Relaxed structures: amorphous Ti52Nb24Ge15Ta9 oxide

A learned potential made each cell by melting and quenching, and DFT then relaxed it at 0 K.

A cell of the glass, with its volume free (Ge5Nb7O67Ta3Ti16), relaxed in r2SCAN+rVV10:
98
Lattice="10.9258 0 0 0 10.9258 0 0 0 10.9258" pbc="T T T"
Ti 2.131 7.472 0.049
O 7.388 0.051 0.296
O 10.091 10.32 0.331
O 5.406 8.232 0.478
O 6.864 6.2 0.659
Ge 3.002 4.794 0.816
O 1.249 1.218 0.856
O 5.809 2.323 1.144
Ti 6.211 4.048 1.096
O 8.673 8.325 1.198
Ti 10.409 8.923 1.323
O 1.708 5.835 1.401
O 2.61 8.4 1.604
O 4.421 10.749 1.615
Ta 6.231 0.509 1.658
O 0.159 3.764 1.687
Nb 7.03 7.735 1.949
O 4.294 4.586 1.962
O 9.415 1.467 2.176
Nb 0.304 2.052 2.234
Nb 4.3 8.927 2.162
O 6.421 9.475 2.447
Ti 0.217 5.472 2.584
O 5.167 7.076 2.689
O 10.871 7.323 2.762
O 6.42 4.693 2.917
O 9.278 5.093 2.878
O 10.923 9.845 2.911
O 6.956 1.139 3.233
O 1.932 2.413 3.368
Ge 4.715 5.437 3.611
O 7.655 7.114 3.584
Ti 8.663 1.623 3.833
O 3.924 9.073 3.996
O 0.796 4.939 4.148
Nb 7.916 5.199 4.073
O 3.157 6.224 4.128
Ge 0.096 8.536 4.079
O 10.521 2.385 4.229
O 4.341 3.792 4.455
Ti 1.158 3.234 4.723
O 7.97 3.293 4.681
O 8.882 0.174 4.806
Ge 3.125 7.779 4.908
O 9.698 8.267 5.144
O 1.497 8.379 5.082
O 5.671 5.818 5.181
O 8.379 5.704 5.801
Ti 4.182 3.567 6.179
O 2.191 3.665 6.215
Ti 8.458 7.589 6.251
O 3.814 7.674 6.521
O 7.178 1.446 6.621
O 4.169 1.827 6.637
Ti 7.918 3.039 6.584
Ta 8.884 0.346 6.748
O 9.528 2.211 6.705
O 6.583 7.574 6.746
O 10.686 10.581 6.658
O 7.887 9.534 6.847
O 6.008 4.011 7.039
Ti 5.429 6.134 6.996
O 0.386 5.841 7.223
O 3.772 5.144 7.447
O 2.581 10.322 7.62
O 9.191 7.161 7.769
Nb 1.801 4.932 7.888
O 1.348 8.17 7.964
Ti 6.47 9.001 8.018
Ti 3.252 8.747 8.101
Ti 0.687 10.025 8.064
O 5.071 10.18 8.132
Ti 4.365 1.021 8.237
O 8.227 3.685 8.417
O 1.119 3.392 8.562
O 8.662 0.352 8.727
O 6.412 5.762 8.721
O 4.974 7.681 8.673
Nb 10.756 7.13 8.866
O 5.646 2.164 8.964
Ti 6.391 3.799 9.028
O 10.201 9.023 9.008
O 0.627 0.511 9.169
O 3.036 1.446 9.325
O 1.651 6.117 9.429
O 7.415 8.8 9.505
O 9.898 5.598 9.819
Ge 9.25 3.966 9.889
O 2.889 8.697 9.916
Ta 1.315 2.046 10.016
Ti 8.658 10.139 10.066
O 10.338 2.704 10.313
Nb 5.491 6.63 10.269
O 5.268 4.501 10.462
O 2.465 3.478 10.848
O 7.694 3.799 10.803
O 3.688 6.249 10.854
O 0.312 7.781 10.906

A cell of the glass, with its volume free (Ge5Nb8O69Ta2Ti17), relaxed in r2SCAN+rVV10:
101
Lattice="10.8626 0 0 0 10.8626 0 0 0 10.8626" pbc="T T T"
O 3.817 0.459 0.229
O 0.91 3.365 0.197
O 1.344 7.313 0.292
O 6.694 7.829 0.537
O 6.136 2.171 0.607
O 3.751 3.361 0.604
Nb 5.728 4.195 0.702
O 10.188 9.181 0.844
O 4.114 8.387 0.903
O 9.422 2.847 0.966
O 8.447 0.02 1.302
Nb 7.894 1.761 1.33
O 7.426 4.35 1.402
O 1.794 9.563 1.54
O 4.925 5.61 1.586
O 9.499 6.493 1.553
Ta 4.41 1.459 1.765
O 2.478 5.556 1.934
Ti 2.355 7.366 2.002
Ti 5.544 7.559 2.01
Nb 9.243 4.785 2.126
Ti 10.153 8.127 2.395
O 5.782 0.462 2.502
O 0.139 4.241 2.522
O 0.498 1.353 2.589
O 3.081 0.799 2.824
O 5.068 3.173 2.789
Ti 3.63 4.554 2.923
O 6.719 6.55 3.044
O 0.84 7.404 2.975
Ti 1.399 10.705 3.006
O 7.776 2.335 3.084
O 6.078 8.906 3.079
O 3.758 7.635 3.252
Ge 0.792 2.885 3.362
O 2.475 3.302 3.549
O 10.661 9.727 3.484
O 8.842 8.159 3.668
O 8.901 4.923 3.881
Ti 5.878 10.402 4.283
Ti 6.572 2.778 4.412
Ti 7.103 7.653 4.394
O 3.98 5.328 4.543
O 9.125 0.566 4.731
O 1.841 10.537 4.812
O 6.534 4.518 4.906
Ti 9.368 9.659 4.892
O 5.827 1.23 5.007
O 0.096 2.788 4.976
O 4.299 9.736 4.98
O 7.358 9.576 5.101
O 2.055 6.9 5.249
Ti 3.887 7.709 5.185
O 5.57 7.431 5.448
O 8.055 2.732 5.674
Nb 8.208 4.898 5.8
O 8.029 6.711 5.782
O 10.449 8.027 5.937
Ge 3.643 4.751 6.157
Nb 0.639 6.487 6.298
Ti 8.824 1.218 6.428
O 4.6 3.308 6.411
O 1.904 4.552 6.445
O 10.208 4.996 6.389
Nb 2.89 10.469 6.35
O 1.985 1.688 6.644
Nb 0.737 2.955 6.755
O 9.677 10.218 6.765
O 3.334 8.617 6.902
O 3.956 6.177 7.092
O 4.222 0.558 7.323
O 7.427 0.532 7.373
O 7.503 4.529 7.519
O 1.415 10.154 7.49
O 10.026 2.129 7.639
Ti 0.018 9.094 7.581
Ge 4.515 2.209 7.782
O 1.128 7.281 7.903
Ti 3.411 7.311 8.476
O 0.854 3.598 8.732
O 5.873 2.08 8.835
O 3.311 2.926 8.815
Ti 6.886 0.572 9.056
Ge 7.749 5.174 9.089
O 7.894 6.906 9.056
O 5.026 7.603 9.099
O 10.608 9.251 9.373
O 8.011 9.696 9.516
O 2.862 5.713 9.57
O 2.737 9.057 9.59
O 9.114 4.276 9.717
Ti 6.759 8.219 9.707
O 5.63 9.994 9.701
Nb 10.322 2.739 9.927
O 6.187 4.837 9.889
O 8.279 1.362 10.004
Ta 2.439 3.982 10.068
O 10.705 0.901 10.2
Ti 9.37 10.43 10.515
Ge 4.1 9.673 10.555
Ti 1.099 8.945 10.75

A cell of the glass, with its volume free (Ge5Nb7O67Ta3Ti16), relaxed in r2SCAN+rVV10:
98
Lattice="10.5406 0 0 0 10.5406 0 0 0 10.5406" pbc="T T T"
O 7.587 0.05 0.14
O 1.433 4.006 0.061
Ge 1.75 8.201 0.234
O 4.85 0.318 0.376
O 4.121 3.108 0.461
Ge 4.847 7.159 0.469
Nb 9.155 9.752 0.464
O 5.7 5.53 0.642
O 0.001 0.476 0.698
O 0.13 8.224 0.972
O 9.437 4.39 1.15
O 3.298 7.961 1.128
Ta 9.456 6.404 1.347
O 8.217 8.091 1.296
Ta 3.544 1.218 1.384
O 6.614 3.014 1.361
Nb 0.501 3.738 1.858
O 0.718 5.803 1.863
O 1.844 2.28 1.969
O 2.294 10.43 1.995
O 5.348 7.354 2.267
O 7.882 5.926 2.384
Nb 0.54 0.692 2.565
Ge 7.064 7.46 2.569
O 9.241 10.146 2.561
O 10.036 2.267 2.671
O 4.526 1.855 2.907
O 4.782 9.755 2.919
O 3.006 5.559 3.059
Nb 6.349 2.818 3.171
O 1.952 7.956 3.322
Ti 3.766 8.239 3.305
O 9.952 7.289 3.52
Ti 1.209 6.402 3.622
O 0.823 4.215 3.756
O 7.435 8.552 3.877
O 6.714 1.124 3.955
O 5.337 4.245 4.031
Ti 9.372 8.987 3.999
O 0.465 9.908 4.075
O 7.749 3.656 4.157
Ti 5.158 0.236 4.351
O 1.481 1.409 4.597
Ti 3.825 5.358 4.576
O 4.355 7.163 4.669
O 3.312 9.538 4.922
Ge 1.393 3.105 5.03
O 7.016 6.416 5.086
O 1.899 5.966 5.329
O 3.008 3.672 5.444
Ti 6.912 4.612 5.461
O 4.391 1.474 5.586
Ti 1.627 10.133 5.591
O 5.784 9.555 5.692
O 8.726 9.384 5.794
Ti 7.071 8.058 5.876
O 0.956 8.416 6.028
O 0.244 3.415 6.28
O 4.914 4.917 6.426
O 6.395 2.936 6.491
O 8.277 4.771 6.701
Nb 4.387 2.847 6.779
Ti 1.508 6.947 6.821
Ti 4.272 8.929 6.786
O 0.416 0.163 7.097
O 5.689 7.542 7.086
O 2.81 10.284 7.122
O 8.827 1.652 7.311
O 3.258 7.352 7.253
O 8.166 7.522 7.36
Ti 9.04 10.215 7.494
Ge 10.08 2.82 7.739
O 0.016 6.308 7.691
O 2.782 2.238 7.799
Ti 6.94 1.89 7.949
Ti 4.876 6.117 7.967
O 7.263 10.499 8.117
O 5.201 1.617 8.228
Nb 8.461 5.898 8.19
O 2.064 4.653 8.271
O 4.744 9.531 8.398
Ta 1.804 0.549 8.56
O 6.62 5.647 8.73
O 4.504 4.077 8.781
O 9.678 4.192 8.762
O 0.483 1.932 8.907
O 9.505 9.493 9.103
Ti 0.739 5.3 9.241
O 7.194 3.054 9.322
Ti 2.83 3.296 9.5
O 4.117 6.626 9.505
O 1.843 9.514 9.612
Ti 5.928 9.995 9.703
O 1.558 6.782 9.808
O 9.258 6.34 10.005
O 2.625 1.453 10.121
Nb 5.805 3.908 10.335
O 6.007 8.356 10.413

A cell of the glass, with its volume free (Ge4Nb8O70Ta4Ti16), relaxed in r2SCAN+rVV10:
102
Lattice="10.8474 0 0 0 10.8474 0 0 0 10.8474" pbc="T T T"
O 6.86 3.711 0.343
O 3.92 4.008 0.299
O 1.754 8.266 0.287
O 9.946 8.422 0.494
O 6.977 9.041 0.549
Ta 5.406 10.109 0.497
O 0.497 10.826 0.61
Ti 2.115 3.659 0.702
O 5.378 1.502 0.878
O 4.292 8.55 1.189
O 9.544 3.123 1.282
O 0.974 4.861 1.349
Ti 8.4 7.366 1.317
Nb 0.495 9.186 1.647
O 9.466 6.047 1.825
O 6.875 6.254 1.98
O 2.258 2.601 2.117
Ti 10.255 4.459 2.23
O 5.206 10.524 2.417
O 2.293 9.83 2.485
O 8.371 8.417 2.803
Nb 5.713 1.675 2.863
O 7.549 1.43 2.988
O 5.929 3.532 2.999
O 0.66 7.734 2.965
Nb 3.843 9.157 3.083
O 10.507 10.148 3.064
Nb 6.83 5.228 3.448
O 8.644 4.345 3.719
O 3.312 7.511 3.738
O 0.235 3.684 3.802
Nb 2.252 2.819 4.033
O 3.986 1.845 4.1
O 1.369 1.058 4.237
O 2.853 4.606 4.189
O 5.205 5.774 4.158
O 6.099 8.667 4.259
Ti 10.821 0.124 4.64
Ta 8.049 8.482 4.638
Ge 0.634 7.758 4.716
O 6.096 0.756 4.765
Ge 7.873 1.15 4.782
O 9.658 1.675 4.789
O 7.614 6.42 4.928
O 4.028 9.946 4.872
O 8.545 10.329 4.934
Ti 3.647 6.159 4.953
Ti 9.688 3.646 5.107
O 9.808 7.882 5.181
O 1.662 6.609 5.536
O 1.167 9.334 5.469
O 7.631 2.791 5.633
Ti 4.398 0.8 5.757
O 1.731 3.028 5.897
O 10.449 5.111 6.019
Ti 5.401 8.887 5.98
Ti 1.523 4.763 6.387
O 4.487 7.375 6.386
O 5.95 5.082 6.541
O 7.165 8.372 6.499
O 0.083 0.321 6.682
O 5.124 2.324 6.655
O 3.357 5.205 6.734
O 2.97 0.42 6.898
Ti 7.431 6.372 6.865
O 10.033 3.056 7.048
O 5.236 10.425 7.107
Nb 6.545 3.362 7.2
O 8.203 0.786 7.345
O 8.151 4.677 7.343
Ta 1.458 9.876 7.397
Ge 9.832 1.415 7.475
O 9.074 6.846 7.843
Ti 4.607 5.877 7.934
O 1.048 4.703 8.092
Nb 9.991 5.022 8.19
O 6.292 6.811 8.333
O 0.196 8.891 8.347
O 2.926 8.995 8.316
Ti 3.998 0.187 8.652
O 5.249 4.298 8.769
O 1.716 0.33 8.88
O 6.961 2.458 8.916
O 8.236 9.386 9.043
Ti 7.68 0.407 9.148
O 9.983 1.166 9.228
O 4.163 1.852 9.229
O 3.558 6.526 9.335
Ti 9.872 7.817 9.402
O 5.931 0.037 9.527
O 9.344 3.968 9.552
O 10.723 6.323 9.571
Ti 6.977 8.177 9.569
O 5.195 8.567 9.793
Ge 0.689 1.009 10.107
Nb 3.283 8.22 10.129
Ta 5.27 3.066 10.297
O 8.138 6.984 10.297
O 1.259 2.618 10.359
O 3.631 10.341 10.402
Ti 8.403 2.882 10.738
O 8.048 1.064 10.792

A cell of the glass, with its volume free (Ge5Nb8O69Ta2Ti17), relaxed in r2SCAN+rVV10:
101
Lattice="10.5558 0 0 0 10.5558 0 0 0 10.5558" pbc="T T T"
O 2.79 8.811 0.278
O 1.124 3.823 0.429
O 9.725 5.937 0.444
O 9.102 3.058 0.504
O 5.045 2.84 0.563
O 5.556 8.217 0.587
Ti 4.046 7.229 0.718
Ti 2.888 3.522 0.884
Ge 0.897 5.568 0.915
Ge 9.626 7.7 1.037
O 0.487 0.978 1.133
Ti 2.179 10.496 1.065
O 3.019 1.61 1.159
Ti 7.111 9.277 1.24
O 6.25 0.35 1.347
O 9.087 9.425 1.349
O 7.31 4.359 1.353
O 4.906 5.727 1.359
O 7.969 7.399 1.858
Ta 4.899 1.48 2.03
O 2.296 5.087 2.036
O 0.552 7.184 1.995
O 8.648 1.28 2.261
O 3.882 10.274 2.257
O 1.256 9.627 2.434
Ti 5.635 4.558 2.474
Nb 8.313 3.079 2.574
O 3.878 3.417 2.643
O 3.52 7.815 2.572
Ti 10.034 0.097 2.744
O 6.276 2.738 2.826
O 9.728 4.309 3.074
O 6.279 8.735 3.088
Ti 1.872 7.982 3.332
O 7.038 5.357 3.54
Ti 2.913 4.685 3.823
Nb 7.456 7.125 3.753
Ta 4.645 9.372 3.889
O 9.417 9.417 3.899
O 5.039 0.86 3.978
O 0.037 1.26 4.02
O 4.576 5.417 4.025
O 1.692 6.225 4.205
O 9.284 6.714 4.241
O 2.745 1.317 4.44
O 1.383 3.73 4.408
O 8.189 2.68 4.473
Ti 10.505 5.201 4.525
Ge 1.253 2.035 4.93
O 3.275 8.484 4.859
O 1.033 8.782 4.893
O 5.84 7.063 5.071
Ge 4.213 1.833 5.382
O 3.925 3.595 5.366
O 7.827 8.313 5.383
Nb 9.79 8.409 5.542
O 5.446 9.651 5.632
O 9.983 4.38 5.97
Ti 7.5 2.746 6.085
O 6.695 4.419 6.095
Nb 5.098 5.352 6.06
O 5.864 1.828 6.215
O 0.246 6.972 6.245
Ti 2.049 7.765 6.319
O 3.291 6.233 6.501
Ti 6.335 8.205 6.549
O 1.056 2.018 6.66
O 3.646 0.894 6.874
O 9.849 9.485 7.12
O 8.809 2.41 7.255
O 7.343 0.085 7.384
O 5.775 6.635 7.44
Ti 5.399 0.288 7.5
O 2.054 9.242 7.522
Ti 10.309 3.441 7.602
O 4.488 4.386 7.784
O 7.679 8.036 7.918
O 1.541 4.41 7.965
O 1.732 7.027 8.101
O 5.327 9.092 8.102
Ti 2.064 1.178 8.182
Nb 2.892 5.45 8.461
Nb 8.51 9.796 8.471
O 9.417 4.511 8.765
O 5.447 1.317 8.937
O 0.45 2.168 8.956
O 3.108 2.208 9.041
O 6.756 3.686 9.169
Ti 6.124 7.63 9.241
Ti 4.972 3.078 9.263
Nb 1.601 8.48 9.341
O 4.286 6.952 9.434
O 1.7 10.514 9.64
O 9.092 0.558 9.659
O 7.222 6.304 9.884
O 10.371 8.35 9.937
O 3.59 4.435 10.021
O 7.382 9.101 9.987
Nb 8.058 4.646 10.071
Ge 10.121 1.781 10.419
O 1.999 6.472 10.358

A cell of the glass, with its volume free (Ge5Nb7O67Ta3Ti16), relaxed in r2SCAN+rVV10:
98
Lattice="10.7503 0 0 0 10.7503 0 0 0 10.7503" pbc="T T T"
O 3.253 9.454 0.003
O 8.97 2.584 0.06
Nb 2.509 2.814 0.109
Ta 4.298 7.831 0.071
Ge 10.06 1.015 0.336
O 0.209 10.16 0.318
O 5.374 6.17 0.527
O 2.793 6.743 0.549
O 0.586 2.307 0.601
Ti 10.433 4.103 0.606
O 6.761 4.089 0.787
O 2.981 1.233 0.869
O 3.29 4.042 1.268
O 5.295 0.14 1.399
O 8.011 6.588 1.418
Ti 5.048 4.567 1.463
O 0.88 5.027 1.574
Ti 3.489 10.289 1.555
Ge 1.689 6.54 1.857
O 0.432 7.748 1.958
Ti 0.112 9.544 2.029
O 9.803 0.622 2.073
O 4.323 8.493 2.061
Nb 7.744 3.311 2.165
O 9.478 3.929 2.183
O 7.565 1.418 2.484
O 5.357 2.82 2.459
O 8.953 9.05 2.627
O 1.848 10.148 2.558
Nb 5.62 0.962 2.995
Ti 8.252 7.354 3.012
O 5.118 5.407 3.106
O 2.692 6.709 3.284
Ti 4.753 7.295 3.432
O 3.872 0.299 3.584
O 6.605 7.682 3.614
Ta 8.709 0.096 3.658
O 7.227 4.031 3.758
O 10.7 10.258 4.046
O 6.818 10.435 3.987
O 1.54 2.02 4.076
O 9.162 6.275 4.246
Nb 1.958 0.252 4.415
O 3.566 3.893 4.51
Ti 5.41 3.978 4.513
O 9.007 1.605 4.754
O 5.626 2.03 4.835
O 1.169 5.433 4.861
Ti 1.868 3.663 4.997
O 4.125 7.66 5.001
Ti 2.215 7.227 5.14
O 1.882 9.053 5.085
O 8.76 9.539 5.337
O 10.695 3.567 5.779
Ta 10.109 5.608 5.752
O 0.182 7.478 5.786
Ti 10.689 9.339 5.873
O 3.196 0.797 6.021
Ti 6.996 9.167 6.049
O 8.435 4.435 6.124
O 5.789 4.827 6.051
O 0.875 0.294 6.217
Ge 4.95 1.069 6.15
Ti 9.024 2.663 6.237
O 5.509 10.187 6.219
O 6.72 7.374 6.299
O 2.294 3.392 6.77
O 2.531 6.673 6.845
Nb 7.103 5.733 7.17
O 7.933 1.574 7.255
O 8.973 6.503 7.287
O 5.254 2.287 7.352
O 0.246 5.278 7.645
Ti 2.257 0.312 7.709
O 10.13 9.317 7.654
O 7.464 9.501 7.783
O 2.018 9.312 7.915
Nb 0.891 3.45 8.013
O 9.901 2.692 8.051
Ge 2.352 7.641 8.274
O 7.468 3.962 8.491
O 3.925 0.311 8.57
O 1.59 1.677 8.777
O 6.659 6.289 8.87
Ti 10.091 6.491 8.917
Ti 8.863 9.486 8.856
Ge 4.878 1.701 8.954
Nb 7.971 2.336 9.037
O 3.93 7.506 8.996
O 0.946 7.219 9.254
O 9.035 0.424 9.69
O 3.996 3.004 9.697
O 8.82 7.808 9.72
O 6.409 1.509 9.761
O 1.304 4.084 9.755
O 9.647 5.263 10.16
Ti 7.175 6.973 10.549
O 6.197 8.438 10.619
